Relaxed point defects in S9Al5Ag3 (C2)

Each is one defect in a periodic cell, named by the atoms that it adds and removes. Nearby atoms may have rearranged, and its site needn't be the most stable one. Unless it was free, the lattice is the bulk crystal's, which may come from another functional.

P in place of one S atom (Ag9Al15PS26, charge -1), relaxed in r2SCAN+rVV10:
51
Lattice="-0.0163 -8.0275 -8.0393 0.0163 -8.0275 8.0393 -8.3194 0 8.0325" pbc="T T T"
S -2.519 -10.701 -2.628
S -0.135 -7.922 -2.621
Ag -1.498 -4.064 -1.485
Al -1.274 -9.31 -1.37
Al -4.319 -6.662 -1.43
S 0 -10.486 0.011
S -5.555 -10.446 -0.01
S -2.774 -7.998 -0.008
S -5.548 -5.496 0.004
S -0.002 -5.48 -0.015
Al -4.27 -9.289 1.396
Al -1.242 -6.674 1.412
Ag -4.065 -4.066 1.434
Al -1.477 -1.253 1.358
Ag -1.137 -12.2 1.49
Al -6.832 -6.583 1.531
S -2.679 -15.955 2.612
S -3.011 -10.719 2.579
S -5.366 -7.871 2.637
S -0.239 -2.66 2.616
S -5.371 -13.547 2.762
S -2.582 -5.506 2.758
P -8.326 -5.663 2.919
Al -4.137 -12.114 3.99
Ag -1.385 -9.45 4.023
Ag -6.906 -9.377 3.986
Al -7.005 -4.169 3.959
Al -1.371 -4.082 4.009
Ag -4.17 -1.406 4.018
S -2.955 -13.55 5.254
S -5.697 -5.504 5.283
S -0.163 -5.515 5.252
S -5.672 -15.916 5.386
S -5.282 -10.703 5.392
S -2.896 -7.89 5.377
S -8.042 -2.665 5.404
Ag -7.035 -12.123 6.607
Al -4.039 -9.291 6.63
Al -7.065 -6.659 6.58
Al -1.506 -6.681 6.611
Ag -4.265 -4.067 6.613
Al -6.839 -1.252 6.639
S -2.76 -10.471 8.023
S -5.539 -8.003 8.021
S 0.011 -8.003 8.009
S -2.749 -5.472 8.024
Al -7.029 -9.306 9.424
Al -4.003 -6.66 9.439
Ag -6.802 -4.08 9.455
S -5.798 -10.699 10.665
S -8.186 -7.897 10.667

P in place of one S atom (Ag9Al15PS26, charge +1), relaxed in r2SCAN+rVV10:
51
Lattice="-0.0163 -8.0275 -8.0393 0.0163 -8.0275 8.0393 -8.3194 0 8.0325" pbc="T T T"
S -2.63 -7.891 -5.376
S -2.894 -5.629 -2.753
S -2.546 -10.701 -2.606
S -0.083 -7.949 -2.645
Al -1.296 -9.289 -1.387
Al -4.312 -6.713 -1.429
Ag -1.49 -4.12 -1.442
S -0.007 -16.037 -0.007
S -5.575 -10.53 0.007
S -2.797 -8.019 0.026
Al -4.302 -9.334 1.378
Al -6.868 -6.657 1.389
Ag -4.068 -4.117 1.432
Al -1.496 -1.267 1.403
Ag -1.272 -11.995 1.463
Al -1.247 -6.687 1.458
S -5.501 -7.94 2.619
S -0.26 -2.672 2.648
S -3.055 -10.703 2.683
S -5.385 -13.611 2.787
S -8.178 -5.495 2.757
S -2.617 -5.536 2.791
Al -4.112 -12.268 4.033
Al -6.926 -4.103 4.018
Al -1.414 -4.097 4.035
Ag -4.155 -1.377 4.015
Ag -6.854 -9.6 4.068
Ag -1.398 -9.43 4.077
S -5.715 -5.548 5.242
S -0.164 -5.495 5.294
S -5.696 -15.944 5.403
P -5.232 -10.698 5.368
S -2.9 -7.861 5.414
S -8.073 -2.703 5.414
Ag -6.963 -11.969 6.417
Al -7.054 -6.683 6.613
Al -1.515 -6.656 6.642
Ag -4.266 -4.128 6.596
Al -3.992 -9.256 6.72
Al -6.827 -1.302 6.652
S -5.594 -13.474 7.966
S -8.277 -10.473 8.018
S -2.729 -10.505 8.058
S -5.52 -7.985 8.076
S -8.307 -5.518 8.059
S -2.737 -5.462 8.088
Al -7.006 -9.284 9.457
Al -3.995 -6.692 9.479
Ag -6.835 -4.104 9.547
S -5.772 -10.711 10.668
S -8.202 -7.925 10.71

P in place of one S atom (Ag9Al15PS26, charge +3), loosely relaxed in r2SCAN+rVV10:
51
Lattice="-0.0163 -8.0275 -8.0393 0.0163 -8.0275 8.0393 -8.3194 0 8.0325" pbc="T T T"
S -0.017 -8.041 -7.982
S -2.536 -7.855 -5.31
S -0.01 -7.727 -2.714
S -2.244 -10.823 -2.395
Al -1.469 -8.7 -1.464
Al -4.427 -6.54 -1.452
Ag -1.497 -4.116 -1.412
P -0.822 -10.769 -0.832
S -5.514 -10.471 0.002
S -2.959 -7.792 -0.019
Ag -1.049 -11.972 1.204
Al -4.296 -9.289 1.443
Al -1.242 -6.686 1.377
Ag -3.871 -4.262 1.4
Al -1.484 -1.311 1.441
Al -6.86 -6.653 1.46
S -0.285 -8.609 2.004
S -3.011 -10.756 2.602
S -5.423 -7.843 2.66
S -0.267 -2.715 2.739
S -5.381 -13.608 2.76
S -8.213 -5.402 2.757
S -2.56 -5.691 2.853
Ag -4.417 -1.032 3.736
Al -4.201 -12.14 4.023
Ag -6.901 -9.418 3.971
Al -1.255 -4.316 4.003
Al -6.928 -4.067 4.06
Ag -1.485 -9.494 4.208
S -5.641 -5.495 5.222
S -2.963 -13.53 5.269
S -0.021 -5.662 5.287
S -5.746 -15.901 5.433
S -2.966 -7.9 5.413
S -8.064 -2.676 5.43
S -5.38 -10.739 5.473
Al -1.468 -6.775 6.604
Al -6.998 -6.548 6.646
Ag -4.282 -4.065 6.637
Al -4.031 -9.354 6.681
Al -6.847 -1.283 6.691
Ag -7.18 -12.01 6.817
S -2.668 -5.475 8.005
S -5.633 -13.424 8.07
S -2.749 -10.5 8.088
S -5.421 -7.918 8.096
S -8.256 -5.436 8.122
Al -3.863 -6.608 9.508
Ag -6.759 -3.974 9.559
Al -6.492 -8.952 9.85
S -5.661 -10.834 10.624

P in place of one S atom (Ag9Al15PS26, charge +2, atomic moments summing to 0.7 μB), relaxed in r2SCAN+rVV10:
51
Lattice="-0.0163 -8.0275 -8.0393 0.0163 -8.0275 8.0393 -8.3194 0 8.0325" pbc="T T T"
S -2.591 -7.854 -5.355
S -2.644 -10.723 -2.724
S -0.131 -7.964 -2.656
S -0.047 -13.217 -2.461
Al -1.537 -9.219 -1.523
Al -4.452 -6.547 -1.515
Ag -1.451 -4.069 -1.461
S -5.572 -10.461 -0.062
S -2.966 -7.909 -0.126
P -0.436 -10.231 0.332
Al -1.36 -6.701 1.181
Al -4.366 -9.267 1.358
Al -6.82 -6.636 1.419
Al -1.481 -1.263 1.418
Ag -1.389 -12.122 1.502
Ag -3.805 -4.34 1.467
S -0.2 -8.684 1.851
S -5.4 -7.821 2.636
S -0.213 -2.674 2.622
S -3.123 -10.668 2.654
S -5.538 -2.8 2.693
S -8.168 -5.46 2.767
S -2.353 -5.703 2.881
Al -4.259 -12.138 4.03
Ag -6.877 -9.407 3.95
Al -6.868 -4.128 4.026
Ag -1.424 -9.518 4.114
Al -1.278 -4.069 4.058
Ag -4.203 -1.166 4.083
S -5.689 -5.598 5.233
S -2.967 -13.493 5.251
S -2.743 -7.839 5.409
S -8.025 -2.678 5.358
S -5.317 -10.656 5.466
Al -3.911 -9.276 6.612
Al -7.073 -6.708 6.563
Ag -4.293 -4.121 6.578
Al -6.849 -1.227 6.63
Al -1.414 -6.582 6.687
Ag -7.105 -11.56 7.127
S -5.432 -8.018 8.001
S -8.259 -5.51 8.027
S -8.302 -16.002 8.066
S -5.586 -13.396 8.051
S -2.737 -10.492 8.069
S -2.811 -5.485 8.059
Al -6.528 -9.669 9.168
Al -3.988 -6.673 9.535
Ag -6.778 -4.046 9.464
S -5.434 -5.561 10.823
S -5.825 -7.782 13.384

P in place of one S atom (Ag24Al40PS71, atomic moments summing to 0.6 μB), relaxed in r2SCAN+rVV10:
136
Lattice="-11.098 -8.0275 8.0302 -11.098 8.0275 8.0302 -11.1307 -8.0275 -8.0483" pbc="T T T"
Al -9.63 -6.72 -6.594
S -13.765 -7.881 -5.432
S -10.977 -5.538 -5.267
Ag -15.284 -9.321 -4.043
Al -15.289 -4.114 -4.035
Al -9.737 -4.124 -4.026
S -14.06 -5.546 -2.806
S -8.504 -5.537 -2.783
S -16.831 -7.901 -2.653
S -16.438 -2.688 -2.659
S -10.877 -2.684 -2.66
S -5.335 -2.672 -2.669
S -11.269 -7.895 -2.643
Al -15.415 -6.692 -1.454
Ag -18.175 -4.082 -1.466
Ag -12.617 -4.082 -1.477
Ag -7.048 -4.075 -1.452
Al -17.969 -9.329 -1.426
Al -9.854 -6.688 -1.428
S -19.443 -13.562 0.038
S -16.676 -10.494 -0.03
S -19.45 -8.032 -0.03
S -13.892 -8.024 -0.016
S -22.212 -5.486 -0.008
S -16.66 -5.507 -0.032
S -11.118 -5.498 -0.017
S -19.461 -2.48 -0.018
S -13.87 -2.451 -0.026
S -8.343 -2.462 -0.01
S -16.689 -0.002 0.003
Ag -23.519 -12.105 1.42
Ag -17.946 -12.075 1.447
Al -20.944 -9.321 1.378
Al -15.38 -9.336 1.367
Al -23.472 -6.676 1.402
Al -17.915 -6.71 1.372
Al -12.362 -6.683 1.413
Ag -15.134 -4.088 1.392
Ag -9.629 -4.073 1.443
Al -23.746 -1.286 1.358
Al -18.172 -1.326 1.391
Al -12.602 -1.288 1.395
Al -7.055 -1.283 1.375
Al -15.157 1.337 1.425
Al -4.04 1.358 1.408
Ag -20.734 -4.057 1.489
S -19.699 -10.712 2.634
S -22.066 -7.886 2.614
S -16.507 -7.904 2.594
S -10.961 -7.906 2.614
S -22.505 -2.673 2.62
S -16.872 -2.704 2.599
S -11.343 -2.668 2.648
S -13.743 0.131 2.628
S -8.178 0.193 2.561
S -25.221 -10.7 2.654
S -19.262 -5.578 2.724
S -5.823 -2.664 2.657
S -19.379 0.03 2.658
S -10.946 2.503 2.748
S -24.843 -5.541 2.751
S -13.712 -5.534 2.767
S -8.175 -5.529 2.775
S -16.516 2.486 2.771
S -5.394 2.505 2.759
Ag -23.6 -9.29 4.031
Ag -18.063 -9.304 3.983
Al -17.997 -4.187 3.964
Al -23.629 -4.117 3.996
Al -12.485 -4.111 4.014
Al -6.959 -4.11 4.023
Ag -15.297 -1.299 4.015
Ag -9.683 -1.237 3.966
Al -15.283 3.907 4.011
Al -9.711 3.911 4.001
Ag -20.819 -1.484 4.156
S -16.768 -5.602 5.23
S -8.49 2.485 5.247
S -27.96 -5.523 5.259
S -22.42 -5.534 5.265
S -11.258 -5.528 5.263
P -19.123 -2.693 5.338
S -14.027 2.516 5.259
S -25.175 -7.885 5.394
S -19.597 -7.894 5.389
S -14.022 -7.9 5.391
S -24.756 -2.673 5.369
S -13.636 -2.681 5.379
S -8.114 -2.674 5.377
S -11.246 0.133 5.398
S -16.775 0.171 5.412
S -10.859 5.345 5.367
Ag -20.892 -3.942 6.347
Al -26.292 -9.325 6.629
Al -20.726 -9.323 6.622
Al -15.179 -9.314 6.616
Al -29.304 -6.69 6.606
Al -23.767 -6.692 6.612
Al -18.18 -6.672 6.576
Al -12.625 -6.677 6.601
Ag -26.472 -4.077 6.558
Ag -9.784 -4.106 6.627
Ag -15.409 -4.049 6.562
Al -23.497 -1.291 6.63
Al -12.383 -1.294 6.631
Al -15.376 1.377 6.622
Al -9.847 1.35 6.606
Ag -12.579 3.976 6.599
Al -17.895 -1.256 6.663
S -19.486 -5.428 7.922
S -22.218 -8.013 8.015
S -16.667 -8.009 8.016
S -11.108 -8.026 8.027
S -25.006 -5.5 8.034
S -13.888 -5.488 8.011
S -22.199 -2.473 8.008
S -11.095 -2.464 8.028
S -19.422 0.034 8.047
S -13.861 0.018 8.036
S -16.645 2.551 8.043
S -13.905 5.567 8.023
S -16.626 -2.449 8.067
Al -20.7 -6.632 9.387
Ag -17.962 -4.1 9.439
Al -20.913 -1.295 9.409
Ag -23.5 -4.056 9.46
Al -15.341 -1.278 9.455
Al -17.904 1.361 9.46
Ag -15.167 3.984 9.519
S -25.24 -2.694 10.662
S -19.661 -2.679 10.67
S -16.487 0.157 10.67
Ag -23.602 -1.309 12.022
Ag -18.026 -1.281 12.037
S -19.575 0.13 13.439
Al -20.71 -1.303 14.663
